Relaxed structures from a DFT study of the recoil ejection of CuF from the surface of initially bare Cu(111), then modified (added F: 9.1 per nm²); 1 Cu-F and 2 F-Cu bonds to the surface and whose Cu lies 1.33 Å below the highest atom

They can include metastable forms, forms that only their symmetry keeps from distorting, and reference structures, such as a clean host or a free molecule. Many lattices were held, and may come from another functional. Learned potentials proposed many of the starting structures, and made any amorphous part.

A slab (60 Cu and 6 F atoms), relaxed in r2SCAN with the first 24 atoms held:
66
Lattice="8.7209 0 0 -4.3605 7.5525 0 0 0 23.6" pbc="T T F"
Cu 2.907 0 2
Cu 7.267 0 2
Cu 0.727 1.259 2
Cu 5.087 1.259 2
Cu -1.454 2.518 2
Cu 2.907 2.518 2
Cu 0.727 3.776 2
Cu 5.087 3.776 2
Cu -1.454 5.035 2
Cu 2.907 5.035 2
Cu -3.634 6.294 2
Cu 0.727 6.294 2
Cu 1.454 0 4.055
Cu 5.814 0 4.055
Cu -0.727 1.259 4.055
Cu 3.634 1.259 4.055
Cu 1.453 2.518 4.055
Cu 5.814 2.518 4.055
Cu -0.727 3.776 4.055
Cu 3.634 3.776 4.055
Cu -2.907 5.035 4.055
Cu 1.453 5.035 4.055
Cu -0.727 6.294 4.055
Cu 3.634 6.294 4.055
Cu 2.179 1.254 6.149
Cu 6.539 1.253 6.12
Cu -0.002 5.03 6.149
Cu 4.359 5.03 6.12
Cu 0.001 2.511 6.163
Cu 4.357 2.518 6.17
Cu 2.18 3.767 6.164
Cu 6.54 3.774 6.173
Cu -2.179 6.288 6.163
Cu 2.177 6.294 6.17
Cu 0 7.544 6.164
Cu 4.359 7.55 6.172
Cu 7.257 0.001 8.25
Cu 5.094 1.244 8.225
Cu 7.262 2.496 8.229
Cu 0.722 3.763 8.233
Cu 5.077 3.777 8.25
Cu 2.914 5.02 8.224
Cu 5.081 6.272 8.229
Cu -1.459 7.539 8.232
Cu 0.728 1.258 8.271
Cu 2.892 2.509 8.267
Cu -1.452 5.034 8.271
Cu 0.711 6.285 8.267
Cu 1.441 0.01 10.248
Cu 3.616 1.264 10.235
Cu 5.819 2.492 10.231
Cu -0.74 3.787 10.249
Cu 1.436 5.04 10.235
Cu 3.639 6.268 10.231
Cu 7.973 1.234 10.315
Cu 3.642 3.774 10.321
Cu 5.793 5.01 10.315
Cu 1.462 7.55 10.321
Cu 1.478 2.456 10.413
Cu -0.703 6.232 10.413
F 4.356 0.192 11.721
F -0.185 2.585 11.721
F 5.171 3.559 11.74
F 2.176 3.968 11.721
F -2.365 6.361 11.721
F 2.992 7.335 11.74
